Relaxed crystal structures

BeGaF5 (C2/c), relaxed in r2SCAN+rVV10:
{"group": "C2/c", "cell": {"a": 6.547, "b": 7.927, "c": 7.024, "beta": 115.7}, "sites": [["Be", "4e", 0, 0.3289, 0.25], ["Ga", "4a", 0, 0, 0], ["F", "4e", 0, 0.9148, 0.25], ["F", "8f", 0.0916, 0.2136, 0.1257], ["F", "8f", 0.1927, 0.4398, 0.4081]]}

BeF2 (P3121), relaxed in r2SCAN+rVV10:
{"group": "P3_121", "cell": {"a": 4.618, "c": 5.094}, "sites": [["Be", "3a", 0.4582, 0, "1/3"], ["F", "6c", 0.4093, 0.2863, 0.2286]]}

BeF2 (P63mc), relaxed in r2SCAN+rVV10:
{"group": "P6_3mc", "cell": {"a": 11.528, "c": 4.697}, "sites": [["Be", "12d", 0.0829, 0.4164, 0], ["F", "6c", 0.1914, 0.8086, 0.0856], ["F", "6c", 0.4319, 0.5681, 0.0451], ["F", "12d", 0.0443, 0.3801, 0.6838]]}

BeF2 (P6/m), relaxed in r2SCAN+rVV10:
{"group": "P6/m", "cell": {"a": 12.761, "c": 7.765}, "sites": [["Be", "12l", 0.4441, 0.3361, 0.1866], ["Be", "12l", 0.3282, 0.4664, 0.3117], ["F", "6j", 0.4118, 0.3517, 0], ["F", "6k", 0.3149, 0.4977, 0.5], ["F", "12l", 0.3774, 0.3776, 0.3111], ["F", "12l", 0.5824, 0.4166, 0.2144], ["F", "12l", 0.4075, 0.2034, 0.2209]]}

BeF2 (Cc), relaxed in r2SCAN+rVV10:
{"group": "Cc", "cell": {"a": 17.062, "b": 18.955, "c": 7.032, "beta": 88.64}, "sites": [["Be", "4a", 0.1985, 0.4394, 0.5419], ["Be", "4a", 0.7931, 0.4403, 0.535], ["Be", "4a", 0.1811, 0.4143, 0.9623], ["Be", "4a", 0.8227, 0.416, 0.9299], ["Be", "4a", 0.205, 0.1945, 0.5517], ["Be", "4a", 0.7956, 0.2054, 0.5547], ["Be", "4a", 0.1945, 0.1731, 0.9636], ["Be", "4a", 0.7995, 0.1817, 0.9747], ["Be", "4a", 0.077, 0.387, 0.269], ["Be", "4a", 0.9104, 0.3815, 0.2422], ["Be", "4a", 0.0866, 0.2258, 0.2617], ["Be", "4a", 0.9141, 0.2188, 0.2599], ["F", "4a", 0.1297, 0.4279, 0.4059], ["F", "4a", 0.8422, 0.4135, 0.362], ["F", "4a", 0.0994, 0.4074, 0.0614], ["F", "4a", 0.9006, 0.4069, 0.0348], ["F", "4a", 0.1344, 0.1909, 0.4195], ["F", "4a", 0.8707, 0.1889, 0.438], ["F", "4a", 0.1225, 0.2066, 0.0643], ["F", "4a", 0.8774, 0.187, 0.0805], ["F", "4a", 0.2701, 0.3952, 0.4761], ["F", "4a", 0.7142, 0.4001, 0.5477], ["F", "4a", 0.231, 0.3496, 0.0168], ["F", "4a", 0.773, 0.3488, -0.0384], ["F", "4a", 0.0897, 0.3067, 0.2936], ["F", "4a", 0.9054, 0.3002, 0.2512], ["F", "4a", 0.1803, 0.1656, 0.7487], ["F", "4a", 0.8131, 0.2071, 0.7684], ["F", "4a", 0.1719, 0.4177, 0.7452], ["F", "4a", 0.8403, 0.4272, 0.7164], ["F", "4a", 0.2215, 0.5182, 0.5359], ["F", "4a", 0.7766, 0.5198, 0.5107], ["F", "4a", 0.2353, 0.2716, 0.5736], ["F", "4a", 0.7668, 0.2791, 0.494], ["F", "4a", -0.0094, 0.4058, 0.3136], ["F", "4a", 0.0013, 0.1994, 0.2703]]}

BeF2 (P1), relaxed in r2SCAN+rVV10:
{"group": "P1", "cell": {"a": 9.349, "b": 7.084, "c": 9.403, "alpha": 89.25, "beta": 105.6, "gamma": 68.07}, "sites": [["Be", "1a", 0.58, 0.918, 0.153], ["Be", "1a", 0.612, 0.4965, 0.1651], ["Be", "1a", 0.4393, 0.4891, 0.8576], ["Be", "1a", 0.4078, 0.0938, 0.8441], ["Be", "1a", 0.3922, 0.1002, 0.3572], ["Be", "1a", 0.4097, 0.5002, 0.3605], ["Be", "1a", 0.6241, 0.4817, 0.6543], ["Be", "1a", 0.6056, 0.9052, 0.6564], ["Be", "1a", 0.2003, 0.8994, 0.6956], ["Be", "1a", 0.8168, 0.0923, 0.2923], ["Be", "1a", 0.1825, 0.9033, 0.3765], ["Be", "1a", 0.8319, 0.0805, 0.6119], ["F", "1a", 0.7234, 0.9854, 0.1856], ["F", "1a", 0.7742, 0.3091, 0.2165], ["F", "1a", 0.2935, 0.6969, 0.803], ["F", "1a", 0.2488, 0.0706, 0.7655], ["F", "1a", 0.2314, 0.0691, 0.3191], ["F", "1a", 0.2573, 0.7002, 0.3156], ["F", "1a", 0.7823, 0.2963, 0.6638], ["F", "1a", 0.7575, 0.9534, 0.6794], ["F", "1a", 0.5107, -0.0561, 0.2867], ["F", "1a", 0.5366, 0.5253, 0.2945], ["F", "1a", 0.5824, 0.486, 0.8029], ["F", "1a", 0.5491, 0.9334, 0.798], ["F", "1a", 0.2476, 0.8654, 0.5492], ["F", "1a", 0.7674, 0.106, 0.4387], ["F", "1a", 0.3653, 0.3203, 0.3022], ["F", "1a", 0.6417, 0.6838, 0.6176], ["F", "1a", 0.6385, 0.6903, 0.1264], ["F", "1a", 0.3898, 0.3133, 0.7989], ["F", "1a", 0.4449, 0.0524, 0.0143], ["F", "1a", 0.4957, 0.4557, 0.0295], ["F", "1a", 0.4675, 0.0596, 0.5281], ["F", "1a", 0.4836, 0.46, 0.532], ["F", "1a", 0.0167, 0.9652, 0.6624], ["F", "1a", 0.9989, -0.03, 0.3279]]}

GaF3 (R-3c), relaxed in r2SCAN+rVV10:
{"group": "R-3c", "cell": {"a": 4.847, "c": 13.12}, "sites": [["Ga", "6b", 0, 0, 0], ["F", "18e", 0.6317, 0, 0.25]]}
